Relaxed point defects in GeAs2Se4 (R-3m)

Each is one defect in a periodic cell, named by the atoms that it adds and removes. Nearby atoms may have rearranged, and its site needn't be the most stable one. Unless it was free, the lattice is the bulk crystal's, which may come from another functional.

One interstitial C atom (As14CGe7Se28, charge +4), loosely relaxed in r2SCAN+rVV10:
50
Lattice="-9.5497 -3.3081 0 -7.6397 6.6162 0 -1.9099 -1.1027 -12.5643" pbc="T T T"
Ge -9.538 -1.212 -12.528
Ge -11.581 2.302 -12.534
Ge -9.595 5.428 -12.322
Se -9.611 -3.342 -11.071
Se -3.789 0.036 -11.018
Se -13.368 3.315 -10.995
Se -15.345 0.028 -10.871
Se -7.655 0.03 -10.926
Se -9.591 3.307 -10.902
Se -11.43 -0.043 -10.807
As -11.549 -1.972 -9.193
As -9.51 0.966 -9.199
As -5.803 0.991 -9.214
As -11.511 4.198 -9.208
As -7.424 4.166 -9.167
As -13.359 1.095 -9.114
As -7.665 -2.273 -8.996
Se -5.811 -1.158 -7.779
Se -13.298 -1.001 -7.78
Se -7.483 2.14 -7.751
Se -11.445 2.203 -7.767
Se -9.514 -1.078 -7.718
Se -15.229 2.162 -7.691
Se -9.677 5.454 -7.634
C -10.239 5.173 -5.895
Se -3.652 -0.156 -5.043
Se -9.723 3.625 -5.015
Se -9.486 -3.259 -4.823
Se -11.496 -0.114 -4.827
Se -7.77 0.014 -4.819
Se -13.435 3.259 -4.817
Se -5.86 3.381 -4.811
As -7.545 -2.289 -3.475
As -11.427 -2.226 -3.485
As -9.667 0.84 -3.37
As -13.464 1.123 -3.392
As -6.085 1.259 -3.415
As -7.583 4.568 -3.368
As -11.495 4.325 -3.167
Se -7.608 2.226 -1.767
Se -9.602 -1.029 -1.716
Se -15.29 2.209 -1.75
Se -11.489 2.272 -1.693
Se -5.741 -1.065 -1.596
Se -3.818 2.211 -1.648
Se -9.625 5.464 -1.649
Ge -11.533 -0.141 -0.109
Ge -3.824 0.022 -0.088
Ge -5.734 3.239 -0.022
Ge -13.446 3.371 -0.033

One interstitial C atom (As14CGe7Se28), loosely relaxed in r2SCAN+rVV10:
50
Lattice="-9.5497 -3.3081 0 -7.6397 6.6162 0 -1.9099 -1.1027 -12.5643" pbc="T T T"
Ge -9.572 -1.165 -12.519
Ge -1.963 -1.052 -12.466
Ge -15.579 1.967 -12.55
Ge -7.637 2.121 -12.44
Se -13.422 3.139 -11.666
Se -9.517 -3.292 -11.03
Se -15.33 0.045 -10.984
Se -7.647 0.016 -10.953
Se -3.886 0.034 -10.972
Se -11.457 0.053 -10.991
Se -9.632 3.384 -10.904
C -13.376 3.258 -9.783
As -9.578 0.853 -9.268
As -7.845 4.255 -9.181
As -11.717 4.209 -9.098
As -7.321 -2.402 -9.042
As -5.595 1.062 -8.946
As -13.381 1.453 -8.935
As -11.485 -2.337 -8.798
Se -7.661 2.28 -7.76
Se -9.693 -0.991 -7.666
Se -5.747 -1.009 -7.574
Se -11.383 2.279 -7.644
Se -9.387 5.487 -7.572
Se -13.35 -1.326 -7.517
Se -15.222 2.312 -7.536
Se -7.677 -0.001 -4.858
Se -11.571 0.125 -4.857
Se -5.764 3.441 -4.862
Se -9.639 -3.263 -4.805
Se -3.794 -0.091 -4.815
Se -9.595 3.309 -4.833
Se -13.442 3.388 -4.799
As -13.428 1.1 -3.53
As -11.444 -2.329 -3.352
As -7.731 -2.301 -3.398
As -5.792 0.854 -3.444
As -9.658 1.086 -3.435
As -7.636 4.286 -3.419
As -11.46 4.394 -3.384
Se -5.725 -1.017 -1.76
Se -7.571 2.207 -1.757
Se -15.444 2.244 -1.718
Se -9.585 5.608 -1.716
Se -9.613 -1.037 -1.642
Se -11.361 2.267 -1.633
Se -3.881 2.338 -1.626
Ge -3.822 0.121 -0.185
Ge -9.411 3.028 -0.133
Ge -11.532 -0.11 -0.007

One interstitial C atom (As14CGe7Se28, charge -2), loosely relaxed in r2SCAN+rVV10:
50
Lattice="-9.5497 -3.3081 0 -7.6397 6.6162 0 -1.9099 -1.1027 -12.5643" pbc="T T T"
Ge -7.629 2.287 -12.555
Ge -13.414 -1.087 -12.531
Ge -15.198 2.245 -12.533
Se -11.455 0.07 -11.162
Se -9.505 -3.264 -11.095
Se -15.302 0.008 -11.063
Se -7.633 -0.039 -11.06
Se -3.861 -0.001 -11.127
Se -13.309 3.333 -10.966
Se -9.526 3.328 -10.994
As -17.494 1.623 -9.428
As -7.303 -2.32 -9.288
As -5.874 1.127 -9.173
As -11.414 -2.113 -9.133
As -13.222 1.024 -9.092
As -9.543 0.939 -8.958
As -11.031 4.765 -8.87
C -1.786 -0.685 -8.609
Se -15.028 2.263 -7.859
Se -13.414 -1.213 -7.756
Se -5.632 -1.02 -7.818
Se -7.666 2 -7.75
Se -9.593 -1.286 -7.726
Se -11.417 1.897 -7.673
Se -9.646 4.98 -6.898
Se -9.571 -3.365 -4.879
Se -7.687 -0.063 -4.87
Se -3.929 0.026 -4.883
Se -5.755 3.312 -4.903
Se -11.49 -0.082 -4.844
Se -13.384 3.27 -4.845
Se -9.667 3.145 -4.749
As -13.461 1.106 -3.453
As -5.685 1.118 -3.513
As -11.539 -2.14 -3.438
As -7.643 -2.076 -3.374
As -9.618 1.033 -3.357
As -11.519 4.295 -3.44
As -7.633 4.599 -3.406
Se -5.78 -1.108 -1.756
Se -11.458 2.207 -1.762
Se -3.844 2.184 -1.766
Se -9.58 -1.157 -1.743
Se -15.277 2.157 -1.75
Se -7.717 2.197 -1.689
Se -9.526 5.501 -1.731
Ge -7.663 0.156 -0.191
Ge -0.107 -0.031 -0.086
Ge -9.535 3.27 -0.124
Ge -3.856 0.076 -0.019

One interstitial C atom (As14CGe7Se28, charge -1, atomic moments summing to 0.7 μB), loosely relaxed in r2SCAN+rVV10:
50
Lattice="-9.5497 -3.3081 0 -7.6397 6.6162 0 -1.9099 -1.1027 -12.5643" pbc="T T T"
Ge -13.413 -1.05 -12.551
Ge -15.175 2.208 -12.56
Ge -11.447 2.273 -12.562
Se -9.499 -3.316 -11.106
Se -15.295 -0.053 -11.107
Se -7.642 -0.047 -11.067
Se -3.841 -0.045 -11.067
Se -11.522 0.066 -11.066
Se -13.36 3.278 -10.983
Se -9.554 3.254 -11.029
As -11.264 -2.19 -9.268
As -7.448 -2.101 -9.26
As -17.14 1.601 -9.293
As -13.177 1 -9.167
As -5.823 1.107 -9.056
As -10.833 4.817 -9.13
As -9.518 1.09 -9.011
C -1.577 -0.766 -8.616
Se -13.298 -1.297 -7.824
Se -9.565 -1.208 -7.8
Se -5.797 -1.061 -7.807
Se -15.263 2.326 -7.844
Se -11.457 1.972 -7.741
Se -7.686 2.091 -7.693
Se -9.787 5.161 -6.904
Se -9.553 -3.403 -4.88
Se -7.783 -0.088 -4.87
Se -13.386 3.228 -4.884
Se -5.803 3.228 -4.861
Se -11.556 -0.085 -4.844
Se -4.003 -0.004 -4.833
Se -9.653 3.177 -4.766
As -13.384 1.183 -3.456
As -11.543 -2.101 -3.404
As -7.749 -2.099 -3.442
As -9.585 1.072 -3.353
As -5.725 1.147 -3.394
As -11.516 4.386 -3.44
As -7.611 4.508 -3.444
Se -9.59 -1.193 -1.755
Se -5.795 -1.126 -1.677
Se -15.305 2.139 -1.708
Se -3.867 2.127 -1.739
Se -11.503 2.172 -1.727
Se -7.769 2.161 -1.663
Se -9.588 5.46 -1.696
Ge -7.589 0.122 -0.156
Ge -0.047 -0.02 -0.103
Ge -5.706 3.406 -0.054
Ge -3.831 -0.016 -0.031

One interstitial C atom (As14CGe7Se28, charge +1, atomic moments summing to 0.7 μB), loosely relaxed in r2SCAN+rVV10:
50
Lattice="-9.5497 -3.3081 0 -7.6397 6.6162 0 -1.9099 -1.1027 -12.5643" pbc="T T T"
Ge -9.628 -1.178 -12.509
Ge -5.83 -1.226 -12.466
Ge -11.559 2.13 -12.487
Ge -15.339 2.287 -12.437
Se -9.563 -3.313 -10.963
Se -3.822 0.024 -10.979
Se -11.421 0.08 -10.964
Se -13.359 3.272 -11.019
Se -7.576 -0.051 -10.929
Se -15.237 -0.011 -10.949
Se -9.45 3.311 -10.83
As -7.507 4.05 -9.392
As -5.906 0.933 -9.254
As -11.289 4.805 -9.318
As -9.721 1.043 -9.167
As -11.748 -2.153 -9.037
As -7.688 -2.262 -8.945
As -13.261 1.15 -8.776
C -2.381 -0.674 -8.397
Se -5.795 -1.034 -7.773
Se -7.513 2.127 -7.841
Se -9.594 -1.192 -7.733
Se -11.285 2.191 -7.686
Se -13.338 -1.066 -7.562
Se -15.059 2.239 -7.542
Se -8.798 5.183 -7.332
Se -3.72 -0.086 -4.874
Se -7.658 0.045 -4.871
Se -13.403 3.446 -4.854
Se -9.496 -3.262 -4.79
Se -11.505 -0.021 -4.831
Se -5.693 3.215 -4.822
Se -9.679 3.254 -4.78
As -11.472 -2.316 -3.475
As -7.603 -2.165 -3.539
As -13.413 0.877 -3.476
As -9.672 1.213 -3.46
As -11.549 4.487 -3.462
As -5.935 1.153 -3.406
As -7.678 4.504 -3.142
Se -7.563 2.219 -1.704
Se -3.781 2.265 -1.722
Se -9.498 5.515 -1.707
Se -5.701 -1.081 -1.593
Se -15.314 2.225 -1.645
Se -11.383 2.218 -1.593
Se -9.56 -1.08 -1.501
Ge -11.498 0.041 -0.289
Ge -5.691 3.372 -0.056
Ge -9.528 -3.265 -0.032

One interstitial C atom (As14CGe7Se28, charge +3, atomic moments summing to 0.6 μB), loosely relaxed in r2SCAN+rVV10:
50
Lattice="-9.5497 -3.3081 0 -7.6397 6.6162 0 -1.9099 -1.1027 -12.5643" pbc="T T T"
Ge -11.555 2.346 -12.561
Ge -9.54 -1.213 -12.526
Ge -15.336 2.263 -12.549
Ge -9.562 5.421 -12.308
Se -9.563 -3.304 -10.985
Se -3.776 0.028 -11.048
Se -13.367 3.326 -11.02
Se -15.318 0.025 -10.864
Se -7.643 0.024 -10.897
Se -9.589 3.304 -10.916
Se -11.421 -0.053 -10.784
As -11.52 -1.969 -9.192
As -9.475 0.959 -9.216
As -5.767 0.97 -9.165
As -7.386 4.158 -9.193
As -7.622 -2.286 -9.081
As -13.324 1.119 -9.127
As -11.433 4.245 -9.087
Se -9.478 -1.085 -7.761
Se -13.285 -0.97 -7.772
Se -5.768 -1.137 -7.743
Se -7.461 2.132 -7.748
Se -15.215 2.172 -7.723
Se -11.439 2.219 -7.718
Se -9.64 5.416 -7.621
C -10.271 5.162 -5.882
Se -3.699 -0.126 -5.085
Se -9.733 3.615 -4.967
Se -9.529 -3.285 -4.896
Se -11.508 -0.109 -4.858
Se -7.773 -0.002 -4.815
Se -13.46 3.29 -4.799
Se -5.895 3.357 -4.829
As -11.516 -2.215 -3.632
As -7.599 -2.282 -3.477
As -7.659 4.529 -3.459
As -9.688 0.817 -3.359
As -6.082 1.245 -3.392
As -13.541 1.151 -3.316
As -11.544 4.301 -3.153
Se -7.616 2.218 -1.761
Se -9.611 -1.013 -1.698
Se -15.298 2.202 -1.732
Se -3.828 2.219 -1.663
Se -11.515 2.266 -1.727
Se -5.781 -1.06 -1.606
Se -9.624 5.474 -1.594
Ge -11.512 -0.169 -0.11
Ge -3.834 -0.009 -0.071
Ge -5.73 3.249 -0.053

One interstitial Ni atom (As14Ge7NiSe28, charge +2, atomic moments summing to 1.7 μB), loosely relaxed in r2SCAN+rVV10:
50
Lattice="-9.5497 -3.3081 0 -7.6397 6.6162 0 -1.9099 -1.1027 -12.5643" pbc="T T T"
Ge -15.376 2.12 -12.558
Ge -13.276 -1.116 -12.48
Ge -9.537 -1.145 -12.538
Ge -11.49 2.104 -12.493
Se -9.552 3.329 -11.008
Se -13.331 3.384 -11.012
Se -9.586 -3.221 -10.919
Se -15.295 0.084 -10.904
Se -11.487 0.073 -10.938
Se -3.786 0.142 -10.882
Se -7.595 0.092 -10.825
As -11.473 4.28 -9.328
As -7.789 -2.399 -9.232
As -5.616 0.946 -9.174
As -7.53 4.187 -9.184
As -11.578 -2.33 -9.053
As -9.275 0.92 -9.124
As -13.335 1.043 -9.107
Se -5.624 -1.089 -7.774
Se -15.331 2.19 -7.776
Se -9.388 -1.086 -7.731
Se -13.292 -0.967 -7.697
Se -7.573 2.234 -7.705
Se -11.476 2.451 -7.714
Se -9.591 5.56 -7.694
Ni -11.456 4.669 -6.306
Se -9.542 -3.216 -4.911
Se -13.302 3.48 -4.916
Se -11.506 0.023 -4.786
Se -3.836 0.045 -4.807
Se -7.717 0.053 -4.775
Se -5.824 3.304 -4.811
Se -9.702 3.419 -4.838
As -7.598 -2.176 -3.64
As -11.434 -2.37 -3.479
As -7.666 4.308 -3.523
As -13.363 0.855 -3.377
As -9.666 0.935 -3.276
As -5.829 1.06 -3.277
As -11.482 4.329 -3.273
Se -7.625 2.303 -1.716
Se -3.809 2.311 -1.715
Se -9.538 -0.987 -1.62
Se -5.736 -0.989 -1.594
Se -15.307 2.262 -1.562
Se -11.504 2.284 -1.633
Se -9.559 5.616 -1.644
Ge -3.795 -0.108 -0.068
Ge -5.736 3.306 -0.111
Ge -7.612 6.441 -0.032

One interstitial Ni atom (As14Ge7NiSe28, charge +4), relaxed in r2SCAN+rVV10:
50
Lattice="-9.5497 -3.3081 0 -7.6397 6.6162 0 -1.9099 -1.1027 -12.5643" pbc="T T T"
Ge -11.372 -4.32 -12.51
Ge -9.466 -1.039 -12.514
Ge -11.452 2.305 -12.543
Se -9.496 -3.361 -11.027
Se -3.723 -0.109 -11.023
Se -13.335 3.172 -11.017
Se -9.561 3.214 -11.006
Se -15.3 -0.089 -10.895
Se -7.662 -0.011 -10.928
Se -11.473 -0.058 -10.814
As -9.428 1.154 -9.332
As -11.441 4.452 -9.265
As -13.336 1.27 -9.222
As -5.66 1.365 -9.207
As -11.484 -1.925 -9.109
As -7.672 4.471 -9.082
As -7.654 -2.171 -8.926
Se -11.477 2.258 -7.778
Se -7.547 2.259 -7.826
Se -5.593 -1.286 -7.657
Se -9.457 -1.097 -7.685
Se -13.294 -1.038 -7.737
Se -15.345 2.188 -7.729
Se -9.702 5.322 -7.658
Ni -11.504 4.228 -6.259
Se -3.779 -0.335 -4.897
Se -7.663 -0.037 -4.855
Se -9.504 -3.318 -4.816
Se -11.462 -0.112 -4.805
Se -13.371 3.312 -4.846
Se -9.783 3.292 -4.809
Se -5.891 3.305 -4.845
As -5.945 1.295 -3.472
As -11.394 -2.13 -3.411
As -7.648 -2.051 -3.43
As -9.675 1.137 -3.412
As -13.295 1.229 -3.367
As -7.502 4.617 -3.375
As -11.417 4.486 -3.269
Se -9.605 -1.175 -1.663
Se -11.512 2.037 -1.668
Se -15.256 2.115 -1.698
Se -7.607 2.066 -1.711
Se -3.782 2.15 -1.611
Se -9.612 5.416 -1.564
Se -5.79 -1.163 -1.537
Ge -11.514 -0.024 -0.059
Ge -3.76 0.112 -0.065
Ge -5.709 3.296 -0.033
Ge -13.42 3.445 -0.011

One interstitial Ni atom (As14Ge7NiSe28), loosely relaxed in r2SCAN+rVV10:
50
Lattice="-9.5497 -3.3081 0 -7.6397 6.6162 0 -1.9099 -1.1027 -12.5643" pbc="T T T"
Ge -7.58 2.257 -12.558
Ge -11.504 2.12 -12.508
Ge -9.56 -1.097 -12.436
Se -13.338 3.364 -11.073
Se -9.562 -3.226 -10.961
Se -11.448 0.021 -11.028
Se -15.302 0.083 -10.972
Se -9.569 3.387 -10.981
Se -7.603 0.053 -10.895
Se -3.801 0.093 -10.855
As -11.426 -2.409 -9.348
As -9.206 0.92 -9.258
As -7.553 4.188 -9.333
As -11.398 4.438 -9.191
As -5.457 1.113 -9.118
As -7.543 -2.398 -8.764
As -13.215 1.171 -8.811
Se -9.593 5.567 -7.87
Se -9.34 -1.014 -7.776
Se -7.576 2.263 -7.819
Se -13.265 -0.996 -7.652
Se -5.547 -0.96 -7.696
Se -11.438 2.366 -7.602
Se -15.893 2.328 -7.351
Ni -13.697 2.682 -7.159
Se -13.5 3.383 -4.902
Se -9.715 -3.152 -4.818
Se -3.869 0.031 -4.814
Se -11.575 0.05 -4.794
Se -7.725 0.067 -4.822
Se -5.804 3.277 -4.83
Se -9.556 3.366 -4.84
As -7.707 -2.263 -3.588
As -11.444 4.526 -3.46
As -13.403 0.899 -3.401
As -5.756 0.981 -3.36
As -9.549 1.079 -3.408
As -7.641 4.191 -3.41
As -11.417 -2.211 -3.305
Se -5.697 -1.065 -1.714
Se -9.6 -0.997 -1.676
Se -7.658 2.268 -1.749
Se -3.899 2.328 -1.671
Se -9.59 5.573 -1.701
Se -11.504 2.249 -1.625
Se -15.335 2.312 -1.618
Ge -3.785 -0.205 -0.119
Ge -11.383 0.064 -0.119
Ge -13.324 3.246 -0.055
Ge -17.079 3.248 -0.017

One interstitial Ni atom (As14Ge7NiSe28, charge +1, atomic moments summing to 0.9 μB), loosely relaxed in r2SCAN+rVV10:
50
Lattice="-9.5497 -3.3081 0 -7.6397 6.6162 0 -1.9099 -1.1027 -12.5643" pbc="T T T"
Ge -13.281 -1.165 -12.537
Ge -9.512 -1.227 -12.543
Ge -11.469 2.15 -12.468
Ge -15.374 2.151 -12.526
Se -9.557 -3.242 -10.975
Se -13.348 3.371 -11.008
Se -9.569 3.363 -10.961
Se -15.306 0.084 -10.898
Se -11.46 0.092 -10.874
Se -3.811 0.133 -10.919
Se -7.634 0.104 -10.847
As -11.42 4.311 -9.281
As -7.707 -2.347 -9.157
As -9.361 0.899 -9.19
As -5.744 0.938 -9.186
As -7.422 4.219 -9.175
As -13.194 1.06 -9.097
As -11.624 -2.318 -9.046
Se -9.418 -1.065 -7.755
Se -5.726 -1.075 -7.765
Se -13.24 -0.965 -7.702
Se -15.293 2.237 -7.732
Se -7.506 2.262 -7.734
Se -11.444 2.438 -7.685
Se -9.719 5.539 -7.644
Ni -11.576 4.694 -6.243
Se -13.332 3.442 -4.95
Se -9.589 -3.187 -4.949
Se -3.86 0.116 -4.881
Se -11.523 0.026 -4.77
Se -7.689 0.061 -4.8
Se -5.805 3.295 -4.767
Se -9.666 3.367 -4.842
As -7.66 -2.187 -3.689
As -11.419 -2.345 -3.516
As -11.451 4.241 -3.362
As -7.633 4.189 -3.392
As -13.369 0.871 -3.349
As -9.642 1.008 -3.299
As -5.747 0.986 -3.337
Se -11.47 2.283 -1.677
Se -7.631 2.281 -1.703
Se -3.807 2.311 -1.66
Se -9.555 -0.989 -1.624
Se -5.751 -1.025 -1.611
Se -15.313 2.271 -1.582
Se -9.57 5.593 -1.639
Ge -3.782 -0.145 -0.092
Ge -5.717 3.361 -0.085
Ge -7.633 6.476 -0.015

One interstitial Ni atom (As14Ge7NiSe28, charge +3, atomic moments summing to 1 μB), relaxed in r2SCAN+rVV10:
50
Lattice="-9.5497 -3.3081 0 -7.6397 6.6162 0 -1.9099 -1.1027 -12.5643" pbc="T T T"
Ge -13.31 -1.109 -12.487
Ge -9.577 -1.078 -12.529
Ge -11.522 2.09 -12.541
Se -13.284 3.366 -11.057
Se -11.478 0.037 -11.003
Se -9.533 3.314 -11
Se -9.569 -3.203 -10.915
Se -15.305 0.07 -10.929
Se -3.786 0.138 -10.87
Se -7.586 0.086 -10.841
As -7.6 4.148 -9.272
As -11.451 4.336 -9.277
As -7.747 -2.42 -9.239
As -9.258 0.877 -9.153
As -5.583 0.995 -9.161
As -11.568 -2.317 -9.125
As -13.354 1.117 -8.979
Se -9.309 -1.128 -7.754
Se -5.586 -1.063 -7.779
Se -15.314 2.19 -7.77
Se -7.609 2.204 -7.763
Se -13.295 -0.945 -7.673
Se -11.481 2.475 -7.676
Se -9.584 5.531 -7.75
Ni -11.415 4.673 -6.294
Se -9.551 -3.221 -4.913
Se -9.671 3.419 -4.878
Se -13.28 3.498 -4.902
Se -11.544 -0.028 -4.753
Se -3.809 0.019 -4.799
Se -5.851 3.309 -4.837
Se -7.706 0.013 -4.726
As -7.553 -2.176 -3.582
As -7.707 4.395 -3.633
As -11.443 -2.344 -3.499
As -13.409 0.84 -3.372
As -11.494 4.38 -3.293
As -9.656 0.931 -3.207
As -5.882 1.083 -3.227
Se -7.634 2.258 -1.703
Se -3.842 2.304 -1.697
Se -9.536 -0.989 -1.606
Se -5.73 -1.012 -1.617
Se -11.491 2.281 -1.619
Se -9.566 5.611 -1.588
Se -15.342 2.231 -1.527
Ge -3.798 -0.134 -0.081
Ge -5.728 3.313 -0.067
Ge -13.474 3.228 -0.005
Ge -7.616 6.45 -0.006

One interstitial Fe atom (As14FeGe7Se28, charge +2, atomic moments summing to 3.7 μB), loosely relaxed in r2SCAN+rVV10:
50
Lattice="-9.5497 -3.3081 0 -7.6397 6.6162 0 -1.9099 -1.1027 -12.5643" pbc="T T T"
Ge -5.699 -1.203 -12.557
Ge -11.444 2.094 -12.558
Ge -13.318 -1.184 -12.493
Ge -9.513 5.369 -12.548
Se -11.479 0.082 -10.968
Se -9.532 3.379 -10.964
Se -9.552 -3.214 -10.897
Se -15.274 0.088 -10.891
Se -7.642 0.108 -10.893
Se -3.799 0.128 -10.929
Se -13.362 3.397 -10.941
As -7.678 -2.472 -9.288
As -13.433 0.953 -9.26
As -9.348 0.892 -9.193
As -7.582 4.212 -9.178
As -11.415 -2.284 -9.105
As -5.583 1.013 -9.136
As -11.475 4.302 -9.092
Se -9.487 -1.05 -7.765
Se -13.339 -0.99 -7.762
Se -15.257 2.194 -7.819
Se -7.582 2.238 -7.756
Se -5.744 -0.959 -7.673
Se -11.478 2.394 -7.655
Se -9.392 5.673 -7.62
Fe -11.431 4.586 -6.465
Se -3.889 0.154 -4.858
Se -13.327 3.426 -4.856
Se -9.678 3.456 -4.863
Se -9.541 -3.254 -4.801
Se -11.501 -0.011 -4.792
Se -7.738 0.021 -4.788
Se -5.821 3.353 -4.82
As -7.654 4.405 -3.53
As -7.591 -2.301 -3.436
As -13.371 0.849 -3.358
As -9.609 0.849 -3.36
As -5.831 1.005 -3.408
As -1.973 0.959 -3.396
As -11.48 4.256 -3.302
Se -9.544 -0.998 -1.667
Se -3.815 2.283 -1.701
Se -5.748 -0.994 -1.602
Se -15.291 2.291 -1.629
Se -11.492 2.33 -1.639
Se -7.647 2.298 -1.607
Se -9.57 5.622 -1.605
Ge -13.391 3.276 -0.054
Ge -7.629 -0.01 -0.016
Ge -5.808 3.235 -0.044

One interstitial Fe atom (As14FeGe7Se28, charge +4), relaxed in r2SCAN+rVV10:
50
Lattice="-9.5497 -3.3081 0 -7.6397 6.6162 0 -1.9099 -1.1027 -12.5643" pbc="T T T"
Ge -13.381 -1.295 -12.556
Ge -15.21 2.295 -12.524
Ge -7.785 2.298 -12.521
Ge -9.526 -1.085 -12.425
Fe -11.446 4.375 -12.202
Se -9.652 -3.366 -11.047
Se -7.502 -0.159 -11.022
Se -3.794 -0.072 -10.959
Se -11.395 0.17 -11.029
Se -9.591 3.359 -10.871
Se -13.314 3.355 -10.828
Se -15.264 -0.044 -10.707
As -13.448 1.105 -9.174
As -9.68 1.197 -9.173
As -5.714 1.248 -9.071
As -7.561 4.381 -9.082
As -11.455 -2.304 -8.954
As -7.545 -2.144 -9.036
As -11.49 4.42 -8.819
Se -13.321 -1.086 -7.691
Se -9.564 -1.062 -7.721
Se -15.222 2.19 -7.721
Se -7.558 2.271 -7.719
Se -5.77 -1.177 -7.556
Se -11.333 2.204 -7.648
Se -9.518 5.574 -7.554
Se -7.676 -0.079 -4.972
Se -13.495 3.169 -4.954
Se -5.7 3.207 -5.02
Se -11.496 0.126 -4.892
Se -9.576 -3.288 -4.832
Se -3.882 -0.01 -4.818
Se -9.52 3.324 -4.794
As -7.682 -2.253 -3.66
As -13.442 1.066 -3.715
As -5.751 1.056 -3.713
As -9.637 1.271 -3.514
As -7.603 4.434 -3.378
As -11.523 -2.132 -3.286
As -11.495 4.414 -3.239
Se -9.541 5.524 -1.935
Se -9.611 -1.227 -1.561
Se -11.377 2.255 -1.624
Se -5.619 -1.154 -1.53
Se -3.784 2.099 -1.53
Se -15.346 2.229 -1.495
Se -7.685 2.322 -1.538
Ge -9.415 -3.213 -0.101
Ge -3.936 0.077 -0.093
Ge -9.555 3.129 -0.143

One interstitial Fe atom (As14FeGe7Se28, atomic moments summing to 2.1 μB), loosely relaxed in r2SCAN+rVV10:
50
Lattice="-9.5497 -3.3081 0 -7.6397 6.6162 0 -1.9099 -1.1027 -12.5643" pbc="T T T"
Ge -11.446 -4.331 -12.552
Ge -13.423 -1.152 -12.467
Ge -7.734 2.294 -12.543
Ge -15.224 2.38 -12.51
Ge -11.46 2.395 -12.489
Se -3.784 0.01 -11.017
Se -9.529 3.237 -10.978
Se -13.33 3.28 -10.973
Se -9.497 -3.381 -10.929
Se -15.315 -0.09 -10.931
Se -11.476 -0.076 -10.916
Se -7.637 -0.061 -10.908
As -11.455 -2.021 -9.303
As -5.755 1.275 -9.297
As -7.566 -2.069 -9.173
As -9.473 1.11 -9.158
As -13.3 1.146 -9.065
As -17.13 1.267 -9.075
As -11.364 4.541 -8.766
Se -13.333 -1.112 -7.849
Se -9.474 -1.127 -7.84
Se -7.573 2.148 -7.81
Se -5.695 -1.101 -7.653
Se -15.225 2.153 -7.703
Se -9.4 5.53 -7.596
Se -11.4 1.75 -7.458
Fe -11.483 3.942 -6.532
Se -7.789 -0.059 -4.851
Se -3.826 -0.11 -4.892
Se -13.263 3.321 -4.876
Se -9.674 3.294 -4.883
Se -9.453 -3.333 -4.816
Se -11.563 -0.13 -4.829
Se -5.872 3.25 -4.839
As -9.677 1.217 -3.455
As -11.683 -2.128 -3.362
As -7.848 -2.021 -3.379
As -13.234 1.251 -3.383
As -5.932 1.256 -3.428
As -11.462 4.466 -3.429
As -7.463 4.607 -3.376
Se -9.554 -1.136 -1.676
Se -15.272 2.148 -1.678
Se -11.48 2.127 -1.736
Se -7.668 2.097 -1.711
Se -3.827 2.141 -1.717
Se -5.715 -1.138 -1.568
Se -9.557 5.477 -1.552
Ge -7.604 0.029 -0.117
Ge -3.8 0.042 -0.058

One interstitial Fe atom (As14FeGe7Se28, charge -2), relaxed in r2SCAN+rVV10:
50
Lattice="-9.5497 -3.3081 0 -7.6397 6.6162 0 -1.9099 -1.1027 -12.5643" pbc="T T T"
Ge -15.383 2.139 -12.471
Ge -11.413 2.083 -12.515
Ge -9.567 -1.161 -12.336
Se -13.36 3.238 -11.253
Se -15.288 0.014 -11.082
Se -9.577 -3.365 -11.003
Se -11.433 -0.077 -10.974
Se -7.628 -0.094 -10.95
Se -3.921 0.013 -10.927
Se -9.611 3.334 -10.825
As -11.181 4.632 -9.382
As -7.501 -2.053 -9.215
As -5.475 0.934 -9.066
As -13.282 1.217 -9.033
Fe -13.068 3.538 -9.012
As -7.601 4.291 -8.951
As -9.649 1.163 -8.922
As -11.328 -2.202 -8.744
Se -15.046 2.235 -7.74
Se -5.877 -1.108 -7.65
Se -11.549 2.23 -7.583
Se -7.745 2.187 -7.644
Se -13.34 -1.486 -7.527
Se -9.088 5.526 -7.512
Se -9.779 -0.893 -7.437
Se -11.658 -0.019 -4.856
Se -7.638 -0.039 -4.874
Se -13.497 3.301 -4.897
Se -5.813 3.321 -4.9
Se -9.62 -3.256 -4.823
Se -3.818 -0.152 -4.849
Se -9.622 3.243 -4.802
As -13.488 1.008 -3.593
As -7.605 -2.132 -3.54
As -11.393 -2.227 -3.422
As -5.821 1.067 -3.395
As -9.591 1.264 -3.352
As -11.536 4.546 -3.37
As -7.705 4.373 -3.329
Se -7.637 2.169 -1.851
Se -5.742 -1.028 -1.783
Se -9.601 -1.176 -1.68
Se -3.915 2.29 -1.677
Se -9.597 5.471 -1.749
Se -15.429 2.181 -1.619
Se -11.403 2.159 -1.64
Ge -11.442 0.056 -0.156
Ge -9.536 -3.247 -0.098
Ge -3.869 0.036 -0.061
Ge -5.624 3.397 -0.079
